Relaxed structures: P63/mmc TaS2(0001) on Fm-3m ZrN(100)

12 cells of TaS2(0001) on 11 of ZrN(100), with [11-20] along [01-2]; the film is strained by +3.2% and −2.5% in the plane and −0.3% along its normal. The learned potential PET-MAD placed the film on the substrate, for up to three pairs of terminations. DFT then relaxed up to 6 Å on each side of the interface, with the rest of the substrate held and the rest of the film rigid, and the same atoms of each slab alone.

The interface (66 N, 48 S, 24 Ta and 66 Zr atoms), relaxed in r2SCAN+rVV10:
204
Lattice="3.2387 9.716 0 -9.716 6.4773 0 0 0 38.4" pbc="T T F"
N -3.234 3.24 7.559
N 0.004 3.24 7.559
N -9.712 6.478 7.559
N -6.473 6.478 7.559
N -3.234 6.478 7.559
N 0.004 6.478 7.559
N -6.473 9.717 7.559
N -3.234 9.717 7.559
N 0.004 9.717 7.559
N -6.473 12.956 7.559
N -3.234 12.956 7.559
Zr -1.618 1.62 7.763
Zr -4.856 4.858 7.763
Zr -1.618 4.858 7.763
Zr -8.095 8.097 7.763
Zr -4.856 8.097 7.763
Zr -1.618 8.097 7.763
Zr 1.621 8.097 7.763
Zr -8.095 11.336 7.763
Zr -4.856 11.336 7.763
Zr -1.618 11.336 7.763
Zr -4.857 14.574 7.763
N -1.617 1.619 9.914
Zr -3.239 3.237 9.947
Zr 0 3.237 9.947
N -4.856 4.857 9.914
N -1.617 4.857 9.914
Zr -6.478 6.476 9.947
Zr -3.239 6.476 9.947
Zr 0 6.476 9.947
N -8.095 8.096 9.914
N -4.856 8.096 9.914
N -1.617 8.096 9.914
N 1.621 8.096 9.914
Zr -6.478 9.715 9.947
Zr -3.239 9.715 9.947
Zr 0 9.715 9.947
Zr 3.238 9.715 9.947
N -8.095 11.335 9.914
N -4.856 11.335 9.914
N -1.617 11.335 9.914
Zr -6.478 12.954 9.947
Zr -3.239 12.954 9.947
N -4.856 14.573 9.914
N 0 0 12.224
Zr -1.619 1.619 12.224
N -3.239 3.239 12.224
N 0 3.239 12.224
Zr -4.858 4.858 12.224
Zr -1.619 4.858 12.224
Zr 1.619 4.858 12.224
N -6.477 6.477 12.224
N -3.239 6.477 12.224
N 0 6.477 12.224
Zr -8.097 8.097 12.224
Zr -4.858 8.097 12.224
Zr -1.619 8.097 12.224
Zr 1.619 8.097 12.224
N -6.477 9.716 12.224
N -3.239 9.716 12.224
N 0 9.716 12.224
Zr -4.858 11.335 12.224
Zr -1.619 11.335 12.224
N -6.477 12.955 12.224
N -3.239 12.955 12.224
Zr -4.858 14.574 12.224
Zr 0 0 14.514
N -1.619 1.619 14.514
Zr -3.239 3.239 14.514
Zr 0 3.239 14.514
N -4.858 4.858 14.514
N -1.619 4.858 14.514
N 1.619 4.858 14.514
Zr -6.477 6.477 14.514
Zr -3.239 6.477 14.514
Zr 0 6.477 14.514
N -8.097 8.097 14.514
N -4.858 8.097 14.514
N -1.619 8.097 14.514
N 1.619 8.097 14.514
Zr -6.477 9.716 14.514
Zr -3.239 9.716 14.514
Zr 0 9.716 14.514
N -4.858 11.335 14.514
N -1.619 11.335 14.514
Zr -6.477 12.955 14.514
Zr -3.239 12.955 14.514
N -4.858 14.574 14.514
Zr -1.627 1.614 16.775
N 0.001 3.242 16.838
Zr -4.867 4.857 16.785
Zr -1.623 4.865 16.769
Zr -8.085 8.092 16.781
Zr -4.851 8.107 16.805
Zr -1.644 8.12 16.803
Zr 1.615 8.098 16.796
Zr -8.082 11.349 16.782
Zr -4.837 11.315 16.81
Zr -1.639 11.307 16.802
Zr -4.852 14.575 16.799
N 0.001 0.001 16.914
N -3.245 3.233 16.86
N -6.474 6.478 16.927
N -3.242 6.477 16.884
N -0.004 6.484 16.883
N -6.476 9.722 16.897
N -3.246 9.71 16.881
N -0.005 9.71 16.935
N -3.237 12.947 16.928
N -6.467 12.959 16.927
N -1.627 1.646 18.985
N -4.815 4.838 18.975
N -1.608 4.84 18.977
N 1.602 4.874 18.993
N -8.121 8.144 18.961
N -4.879 8.078 18.985
N -1.651 8.067 19
N 1.629 8.101 19.008
N -4.865 11.31 19.018
N -1.638 11.296 19.026
N -4.822 14.605 19.005
Zr -0.028 0.021 19.149
Zr -3.228 3.235 19.088
Zr -0.005 3.25 19.074
Zr -3.232 6.471 19.134
Zr 0.02 6.469 19.125
Zr -6.471 9.742 19.15
Zr -0.015 9.716 19.197
Zr -3.224 12.922 19.152
Zr -6.464 12.99 19.179
Zr -6.503 6.454 19.25
Zr -3.232 9.705 19.585
S 1.94 9.895 21.646
S -3.461 2.744 21.668
S -0.234 3.476 21.68
S -5.74 5.166 21.691
S -2.452 5.96 21.678
S 0.782 6.678 21.687
S -7.74 7.436 21.703
S -4.466 8.47 21.736
S -1.301 9.212 21.652
S -6.737 10.743 21.686
S -3.491 11.636 21.659
S -5.733 13.936 21.705
Ta 0.11 1.568 23.224
Ta -2.063 4.053 23.238
Ta -1.017 7.29 23.25
Ta 0.11 10.54 23.221
Ta -2.062 12.959 23.234
Ta 1.16 4.805 23.264
Ta -7.507 5.599 23.308
Ta -4.239 6.498 23.263
Ta 2.195 8.041 23.271
Ta -6.367 8.881 23.275
Ta -3.103 9.76 23.302
Ta -5.324 12.085 23.279
S -3.472 2.709 24.752
S -0.253 3.462 24.758
S -5.641 5.122 24.785
S -2.416 5.944 24.77
S 0.792 6.705 24.779
S -7.801 7.532 24.791
S -4.533 8.384 24.812
S -1.28 9.197 24.781
S 1.916 9.976 24.754
S -6.731 10.756 24.8
S -3.465 11.637 24.797
S -5.696 13.975 24.801
S -1.551 2.152 27.703
S -3.71 4.581 27.703
S -0.471 5.391 27.703
S -9.107 6.2 27.703
S -5.869 7.01 27.703
S -2.63 7.819 27.703
S 0.609 8.629 27.703
S -8.028 9.439 27.703
S -4.789 10.248 27.703
S -1.551 11.058 27.703
S -6.948 12.678 27.703
S -3.71 13.487 27.703
Ta 0.267 1.614 29.244
Ta -1.892 4.043 29.244
Ta 1.347 4.853 29.244
Ta -7.29 5.663 29.244
Ta -4.051 6.472 29.244
Ta -0.813 7.282 29.244
Ta 2.426 8.091 29.244
Ta -6.21 8.901 29.244
Ta -2.972 9.711 29.244
Ta 0.267 10.521 29.244
Ta -5.131 12.14 29.244
Ta -1.892 12.95 29.244
S -1.552 2.149 30.801
S -3.711 4.578 30.801
S -0.472 5.388 30.801
S -9.108 6.197 30.801
S -5.87 7.007 30.801
S -2.631 7.817 30.801
S 0.608 8.626 30.801
S -8.029 9.436 30.801
S -4.79 10.246 30.801
S -1.551 11.055 30.801
S -6.949 12.675 30.801
S -3.711 13.484 30.801

The strained slab of P63/mmc TaS2(0001) alone (48 S and 24 Ta atoms), relaxed in r2SCAN+rVV10:
72
Lattice="3.2387 9.716 0 -9.716 6.4773 0 0 0 22.4" pbc="T T F"
S -3.448 2.682 6.614
S -0.21 3.491 6.614
S -5.608 5.111 6.615
S -2.369 5.92 6.614
S 0.87 6.73 6.614
S -7.766 7.54 6.615
S -4.528 8.349 6.614
S -1.29 9.159 6.615
S 1.949 9.969 6.614
S -6.688 10.779 6.614
S -3.448 11.588 6.614
S -5.608 14.016 6.614
Ta 0.135 1.597 8.169
Ta -2.024 4.024 8.169
Ta 1.215 4.835 8.169
Ta -7.422 5.644 8.168
Ta -4.182 6.454 8.169
Ta -0.944 7.264 8.168
Ta 2.295 8.073 8.169
Ta -6.341 8.885 8.169
Ta -3.104 9.694 8.168
Ta 0.136 10.504 8.169
Ta -5.262 12.121 8.169
Ta -2.023 12.931 8.168
S -3.451 2.683 9.715
S -0.212 3.493 9.715
S -5.61 5.112 9.714
S -2.37 5.921 9.714
S 0.868 6.731 9.714
S -7.768 7.542 9.714
S -4.53 8.35 9.714
S -1.292 9.16 9.714
S 1.947 9.97 9.714
S -6.69 10.78 9.715
S -3.45 11.59 9.715
S -5.61 14.018 9.714
S -1.594 2.182 12.694
S -3.753 4.611 12.694
S -0.514 5.421 12.694
S -9.151 6.231 12.694
S -5.912 7.04 12.694
S -2.673 7.85 12.694
S 0.565 8.66 12.694
S -8.071 9.469 12.694
S -4.832 10.279 12.694
S -1.594 11.089 12.694
S -6.991 12.708 12.694
S -3.753 13.518 12.694
Ta 0.224 1.645 14.235
Ta -1.935 4.074 14.235
Ta 1.303 4.883 14.235
Ta -7.333 5.693 14.235
Ta -4.094 6.503 14.235
Ta -0.856 7.312 14.235
Ta 2.383 8.122 14.235
Ta -6.253 8.932 14.235
Ta -3.015 9.741 14.235
Ta 0.224 10.551 14.235
Ta -5.174 12.17 14.235
Ta -1.935 12.98 14.235
S -1.595 2.18 15.792
S -3.754 4.609 15.792
S -0.515 5.418 15.792
S -9.151 6.228 15.792
S -5.913 7.038 15.792
S -2.674 7.847 15.792
S 0.565 8.657 15.792
S -8.072 9.467 15.792
S -4.833 10.276 15.792
S -1.595 11.086 15.792
S -6.992 12.705 15.792
S -3.754 13.515 15.792
